Relaxed crystal structures

TiSnO4 (P-421m), no spin, relaxed in HSE06:
{"group": "P-42_1m", "cell": {"a": 4.666, "c": 12.304}, "sites": [["Ti", "2c", 0, 0.5, 0.0584], ["Ti", "2c", 0, 0.5, 0.8226], ["Sn", "2c", 0, 0.5, 0.3041], ["Sn", "2c", 0, 0.5, 0.5666], ["O", "4e", 0.307, 0.807, 0.0598], ["O", "4e", 0.3013, 0.8013, 0.8253], ["O", "4e", 0.3092, 0.8092, 0.3009], ["O", "4e", 0.3063, 0.8063, 0.5651]]}
